Relaxed structures from a DFT study of Mg on Ti's site in TiO2 (I41/amd)

They can include metastable forms and reference structures, such as a clean host or a free molecule. Learned potentials proposed many of the starting structures, and made any amorphous part.

A periodic cell (MgO108Ti53, charge -2), relaxed in HSE06:
162
Lattice="-3.7593 7.5187 9.5863 -7.5187 3.7593 -9.5863 -13.1577 -1.8797 4.7931" pbc="T T T"
Ti -9.403 3.738 -7.196
O -11.282 3.77 -6.78
O -7.516 3.761 -6.772
O -13.163 3.744 -5.217
O -9.394 3.743 -5.217
Ti -15.041 3.762 -4.793
Ti -11.278 3.776 -4.794
Ti -7.521 3.762 -4.799
O -18.779 1.884 -4.366
O -15.023 1.884 -4.368
O -11.272 1.865 -4.38
O -7.512 1.877 -4.375
O -3.756 1.884 -4.374
O -11.279 5.603 -4.406
O -7.521 5.635 -4.374
O -11.279 7.453 -2.864
O -11.278 3.742 -2.829
O -18.805 3.763 -2.816
O -15.049 3.763 -2.816
O -7.516 3.756 -2.819
Ti -18.792 1.865 -2.402
Ti -15.032 1.881 -2.397
Ti -11.278 1.894 -2.41
Ti -7.519 1.876 -2.401
Ti -3.756 1.876 -2.396
Ti -15.038 5.643 -2.393
Ti -7.519 5.639 -2.396
Ti -11.279 5.677 -2.425
O -16.917 1.89 -1.974
O -13.159 1.883 -1.988
O -9.396 1.877 -1.981
O -5.642 1.883 -1.976
O -16.923 5.637 -1.971
O -13.166 5.628 -1.977
O -9.392 5.626 -1.976
O -18.796 1.881 -0.416
O -15.041 1.9 -0.422
O -11.273 1.901 -0.427
O -7.522 1.883 -0.422
O -3.764 1.876 -0.418
O -18.802 5.635 -0.417
O -15.044 5.647 -0.418
O -7.516 5.641 -0.418
O -11.277 5.659 -0.423
O -11.279 9.398 -0.291
Ti -16.918 1.883 0
Ti -13.156 1.871 0.001
Ti -9.405 1.882 -0.002
Ti -5.643 1.88 0.001
Ti -20.684 5.648 0.004
Ti -16.921 5.645 0.003
Ti -13.152 5.642 0
Ti -9.409 5.646 -0.003
Ti -5.643 5.641 0.007
Ti -13.116 9.396 -0.025
Ti -9.449 9.398 -0.027
O -13.157 0.04 0.386
O -9.407 0.006 0.419
O -5.66 0.002 0.423
O -1.899 0.002 0.423
O -16.921 3.762 0.423
O -13.157 3.78 0.415
O -9.395 3.764 0.418
O -5.641 3.757 0.417
O -16.94 7.513 0.428
O -13.177 7.519 0.427
O -9.377 7.516 0.427
O -16.921 1.882 1.977
O -13.158 1.902 1.964
O -9.397 1.885 1.973
O -5.651 1.879 1.975
O -1.867 1.879 1.973
O -20.664 5.632 1.978
O -16.916 5.636 1.983
O -13.151 5.644 1.979
O -9.407 5.638 1.977
O -5.641 5.635 1.98
O -16.921 9.399 1.989
O -13.169 9.4 2.004
O -9.383 9.399 2.006
Ti -13.159 -0.036 2.365
Ti -9.403 -0.001 2.394
Ti -5.641 -0.006 2.398
Ti -16.914 3.759 2.402
Ti -13.156 3.752 2.387
Ti -9.392 3.766 2.396
Ti -5.625 3.754 2.403
Ti -20.716 7.519 2.427
Ti -16.932 7.518 2.412
Ti -13.164 7.523 2.395
Ti -9.387 7.531 2.396
O -15.044 0.015 2.815
O -11.274 0.019 2.817
O -7.523 0.011 2.817
O -3.761 3.743 2.789
O -18.795 3.756 2.82
O -15.037 3.764 2.817
O -11.277 3.762 2.819
O -7.523 3.766 2.817
O -18.78 7.518 2.831
O -15.034 7.514 2.817
O -11.274 7.523 2.818
O -7.519 7.505 2.821
O -22.491 7.519 2.865
O -13.158 -0.016 4.371
O -9.399 -0.003 4.374
O -5.644 3.74 4.367
O -16.915 3.752 4.377
O -13.156 3.755 4.376
O -9.398 3.758 4.375
O -20.642 7.519 4.408
O -16.903 7.512 4.381
O -13.151 7.51 4.376
O -9.395 7.514 4.379
Ti -15.031 -0.003 4.793
Ti -11.287 -0.002 4.791
Ti -15.034 3.761 4.801
Ti -11.281 3.762 4.794
Ti -7.518 3.768 4.797
Ti -3.76 3.808 4.821
Ti -18.814 7.518 4.795
Ti -15.041 7.521 4.794
Ti -11.281 7.515 4.786
Ti -7.517 7.511 4.795
O -3.76 5.639 5.085
O -15.034 1.875 5.208
O -11.278 1.879 5.212
O -7.517 1.879 5.213
O -18.781 5.634 5.218
O -15.03 5.631 5.211
O -11.274 5.637 5.212
O -7.504 5.638 5.217
O -15.042 3.754 6.769
O -11.282 3.757 6.768
O -7.538 3.755 6.771
O -18.808 7.522 6.781
O -15.033 7.514 6.77
O -11.284 7.518 6.77
O -7.535 7.525 6.772
Ti -15.051 1.868 7.191
Ti -11.286 1.873 7.191
Ti -18.776 5.643 7.197
Ti -15.043 5.645 7.193
Ti -11.272 5.636 7.2
Ti -7.484 5.639 7.222
Mg -3.762 5.641 7.19
O -13.157 1.887 7.611
O -16.919 5.649 7.584
O -13.163 5.631 7.609
O -9.422 5.638 7.624
O -5.709 5.638 7.658
O -15.035 1.857 9.16
O -11.299 5.637 9.172
O -7.559 5.637 9.202
O -18.8 5.658 9.164
O -15.039 5.657 9.161
Ti -16.915 5.595 9.612
Ti -13.161 5.633 9.587
Ti -9.391 5.636 9.586
O -13.178 3.757 10.01
O -16.917 5.708 11.516
O -13.147 5.646 11.565

A periodic cell (MgO108Ti53, charge -2), relaxed in DD-r2SCAN (16.6% exact exchange):
162
Lattice="-3.7584 7.5168 9.5413 -7.5168 3.7584 -9.5413 -13.1544 -1.8792 4.7706" pbc="T T T"
Ti -9.401 3.737 -7.163
O -11.279 3.769 -6.754
O -7.514 3.758 -6.748
O -13.159 3.744 -5.185
O -9.392 3.743 -5.185
Ti -15.036 3.76 -4.77
Ti -11.275 3.775 -4.77
Ti -7.519 3.761 -4.777
O -18.773 1.883 -4.353
O -15.02 1.883 -4.355
O -11.269 1.866 -4.366
O -7.51 1.876 -4.362
O -3.756 1.883 -4.36
O -11.276 5.605 -4.39
O -7.518 5.634 -4.36
O -11.275 3.742 -2.809
O -18.8 3.761 -2.796
O -15.044 3.761 -2.796
O -7.514 3.755 -2.799
O -11.276 7.455 -2.84
Ti -18.788 1.863 -2.391
Ti -15.028 1.88 -2.385
Ti -11.276 1.893 -2.399
Ti -7.517 1.875 -2.389
Ti -3.755 1.875 -2.385
Ti -15.034 5.64 -2.382
Ti -7.517 5.637 -2.385
Ti -11.277 5.677 -2.413
O -16.913 1.89 -1.972
O -13.156 1.881 -1.984
O -9.393 1.877 -1.978
O -5.641 1.882 -1.974
O -16.919 5.635 -1.969
O -13.162 5.626 -1.975
O -9.39 5.624 -1.974
O -18.791 1.88 -0.408
O -15.036 1.897 -0.413
O -11.271 1.899 -0.417
O -7.52 1.882 -0.414
O -3.763 1.876 -0.409
O -18.797 5.633 -0.408
O -15.04 5.644 -0.409
O -7.514 5.638 -0.409
O -11.274 5.656 -0.413
O -11.275 9.395 -0.289
Ti -16.914 1.882 0
Ti -13.153 1.87 0.003
Ti -9.402 1.882 -0.002
Ti -5.641 1.879 0.002
Ti -20.679 5.646 0.004
Ti -16.916 5.643 0.003
Ti -13.149 5.64 0.001
Ti -9.406 5.644 -0.003
Ti -5.641 5.639 0.007
Ti -13.111 9.393 -0.029
Ti -9.445 9.395 -0.03
O -13.153 0.036 0.38
O -9.403 0.005 0.41
O -5.657 0.002 0.414
O -1.899 0.002 0.414
O -16.916 3.761 0.415
O -13.154 3.776 0.407
O -9.393 3.762 0.409
O -5.639 3.757 0.41
O -16.934 7.512 0.418
O -13.173 7.516 0.417
O -9.374 7.514 0.418
O -16.917 1.882 1.975
O -13.155 1.9 1.962
O -9.394 1.884 1.971
O -5.649 1.878 1.973
O -1.866 1.878 1.971
O -20.658 5.63 1.975
O -16.912 5.634 1.98
O -13.147 5.641 1.976
O -9.404 5.636 1.974
O -5.638 5.634 1.978
O -16.916 9.396 1.986
O -13.166 9.397 1.999
O -9.38 9.397 2.001
Ti -13.155 -0.037 2.356
Ti -9.4 -0.001 2.383
Ti -5.639 -0.007 2.386
Ti -16.91 3.758 2.391
Ti -13.153 3.751 2.376
Ti -9.389 3.765 2.385
Ti -5.623 3.753 2.393
Ti -20.711 7.517 2.414
Ti -16.927 7.516 2.4
Ti -13.161 7.522 2.382
Ti -9.385 7.53 2.384
O -15.04 0.015 2.796
O -11.271 0.019 2.797
O -7.52 0.01 2.797
O -3.76 3.742 2.771
O -18.79 3.755 2.801
O -15.034 3.763 2.798
O -11.274 3.761 2.799
O -7.52 3.766 2.798
O -22.489 7.516 2.841
O -18.777 7.515 2.81
O -15.031 7.511 2.797
O -11.271 7.521 2.797
O -7.516 7.503 2.801
O -13.155 -0.015 4.358
O -9.396 -0.003 4.36
O -5.642 3.739 4.355
O -16.911 3.751 4.363
O -13.153 3.754 4.362
O -9.396 3.757 4.362
O -20.64 7.516 4.391
O -16.9 7.51 4.368
O -13.148 7.509 4.362
O -9.393 7.513 4.364
Ti -15.027 -0.003 4.771
Ti -11.284 -0.002 4.768
Ti -15.03 3.76 4.779
Ti -11.278 3.76 4.771
Ti -7.515 3.766 4.774
Ti -3.759 3.807 4.802
Ti -18.809 7.515 4.772
Ti -15.037 7.519 4.771
Ti -11.278 7.513 4.763
Ti -7.514 7.509 4.772
O -3.759 5.637 5.061
O -15.03 1.875 5.178
O -11.275 1.878 5.181
O -7.515 1.878 5.182
O -18.777 5.633 5.187
O -15.026 5.63 5.18
O -11.271 5.635 5.18
O -7.502 5.637 5.185
O -15.039 3.753 6.746
O -11.278 3.756 6.744
O -7.536 3.753 6.745
O -15.029 7.513 6.745
O -11.281 7.516 6.745
O -7.533 7.523 6.747
O -18.804 7.519 6.756
Ti -15.047 1.867 7.158
Ti -11.283 1.872 7.158
Ti -18.771 5.642 7.165
Ti -15.04 5.643 7.16
Ti -11.268 5.635 7.166
Ti -7.48 5.638 7.186
Mg -3.76 5.639 7.157
O -16.915 5.648 7.544
O -13.154 1.887 7.568
O -13.159 5.63 7.567
O -9.417 5.637 7.58
O -5.703 5.637 7.611
O -15.031 1.857 9.125
O -11.294 5.636 9.136
O -18.795 5.656 9.129
O -15.034 5.656 9.126
O -7.553 5.636 9.163
Ti -13.157 5.631 9.542
Ti -9.387 5.635 9.54
Ti -16.911 5.594 9.571
O -13.173 3.756 9.956
O -13.143 5.644 11.517
O -16.913 5.702 11.473

A periodic cell (MgO108Ti53, charge -2), relaxed in r2SCAN:
162
Lattice="-3.7774 7.5549 9.5809 -7.5549 3.7774 -9.5809 -13.221 -1.8887 4.7904" pbc="T T T"
Ti -9.448 3.755 -7.193
O -11.336 3.789 -6.786
O -7.552 3.778 -6.779
O -13.225 3.762 -5.203
O -9.44 3.762 -5.203
Ti -15.113 3.78 -4.79
Ti -11.332 3.794 -4.79
Ti -7.558 3.78 -4.797
O -18.867 1.892 -4.375
O -15.095 1.892 -4.377
O -11.326 1.875 -4.388
O -7.548 1.886 -4.383
O -3.774 1.892 -4.381
O -11.332 5.635 -4.411
O -7.556 5.662 -4.381
O -18.896 3.78 -2.805
O -15.121 3.78 -2.805
O -11.332 3.762 -2.817
O -7.552 3.774 -2.808
O -11.333 7.495 -2.848
Ti -18.882 1.872 -2.401
Ti -15.103 1.888 -2.395
Ti -11.332 1.903 -2.408
Ti -7.554 1.884 -2.399
Ti -3.774 1.884 -2.395
Ti -15.109 5.669 -2.392
Ti -11.333 5.705 -2.422
Ti -7.554 5.665 -2.395
O -16.998 1.901 -1.983
O -13.222 1.891 -1.996
O -9.441 1.887 -1.99
O -5.669 1.892 -1.985
O -17.004 5.664 -1.981
O -13.228 5.655 -1.986
O -9.438 5.653 -1.985
O -18.886 1.889 -0.406
O -15.112 1.906 -0.411
O -11.328 1.909 -0.415
O -7.558 1.891 -0.412
O -3.782 1.885 -0.408
O -18.892 5.661 -0.407
O -15.116 5.672 -0.408
O -11.331 5.684 -0.411
O -7.552 5.666 -0.408
O -11.333 9.443 -0.289
Ti -17 1.892 0
Ti -13.22 1.88 0.003
Ti -9.45 1.892 -0.002
Ti -5.67 1.889 0.002
Ti -20.783 5.675 0.004
Ti -17.002 5.672 0.003
Ti -13.216 5.668 0.001
Ti -9.453 5.673 -0.003
Ti -5.67 5.668 0.007
Ti -13.179 9.441 -0.029
Ti -9.492 9.443 -0.03
O -13.219 0.035 0.379
O -9.45 0.005 0.409
O -5.684 0.002 0.412
O -1.909 0.001 0.412
O -17.001 3.779 0.413
O -13.22 3.795 0.405
O -9.439 3.781 0.408
O -5.668 3.776 0.408
O -17.019 7.55 0.417
O -13.24 7.555 0.415
O -9.421 7.552 0.416
O -17.003 1.891 1.987
O -13.222 1.909 1.974
O -9.442 1.894 1.982
O -5.679 1.888 1.984
O -1.875 1.887 1.983
O -20.763 5.659 1.986
O -16.998 5.663 1.991
O -13.214 5.67 1.987
O -9.453 5.665 1.986
O -5.667 5.663 1.99
O -17.002 9.444 1.997
O -13.233 9.444 2.011
O -9.427 9.444 2.013
Ti -13.222 -0.037 2.367
Ti -9.447 -0.001 2.393
Ti -5.667 -0.007 2.396
Ti -16.995 3.776 2.401
Ti -13.219 3.769 2.386
Ti -9.437 3.784 2.395
Ti -5.65 3.772 2.402
Ti -20.815 7.555 2.423
Ti -17.013 7.554 2.41
Ti -13.227 7.559 2.392
Ti -9.432 7.567 2.394
O -15.116 0.016 2.804
O -11.329 0.02 2.805
O -7.558 0.011 2.806
O -18.885 3.774 2.809
O -15.11 3.783 2.806
O -11.331 3.78 2.807
O -7.558 3.786 2.806
O -3.779 3.761 2.779
O -15.107 7.549 2.806
O -7.554 7.54 2.809
O -22.605 7.555 2.849
O -18.872 7.554 2.818
O -11.328 7.559 2.805
O -13.221 -0.016 4.379
O -9.443 -0.003 4.382
O -16.996 3.77 4.384
O -13.219 3.772 4.384
O -9.443 3.775 4.383
O -5.67 3.757 4.376
O -16.986 7.548 4.389
O -13.215 7.546 4.384
O -20.745 7.554 4.412
O -9.44 7.55 4.386
Ti -15.104 -0.003 4.791
Ti -11.341 -0.002 4.788
Ti -15.107 3.78 4.799
Ti -11.335 3.78 4.791
Ti -7.554 3.786 4.794
Ti -3.778 3.825 4.822
Ti -7.553 7.548 4.791
Ti -18.905 7.554 4.791
Ti -15.113 7.558 4.791
Ti -11.335 7.551 4.783
O -3.777 5.666 5.081
O -15.106 1.885 5.196
O -11.331 1.888 5.199
O -7.552 1.888 5.2
O -18.872 5.661 5.204
O -15.102 5.659 5.199
O -11.328 5.664 5.199
O -7.54 5.665 5.203
O -15.115 3.773 6.777
O -11.336 3.775 6.775
O -7.575 3.773 6.777
O -18.9 7.558 6.787
O -15.105 7.552 6.777
O -11.338 7.554 6.776
O -7.572 7.56 6.778
Ti -15.123 1.877 7.188
Ti -11.339 1.881 7.187
Ti -18.866 5.67 7.194
Ti -15.115 5.672 7.19
Ti -11.325 5.663 7.196
Ti -7.518 5.666 7.215
Mg -3.779 5.667 7.186
O -13.221 1.897 7.596
O -17 5.677 7.571
O -13.226 5.658 7.595
O -9.465 5.666 7.608
O -5.729 5.665 7.638
O -15.108 1.865 9.166
O -18.889 5.685 9.17
O -15.111 5.685 9.167
O -11.351 5.665 9.177
O -7.59 5.664 9.203
Ti -16.996 5.624 9.611
Ti -13.224 5.661 9.581
Ti -9.435 5.664 9.579
O -13.24 3.775 9.994
O -16.998 5.728 11.525
O -13.21 5.672 11.569
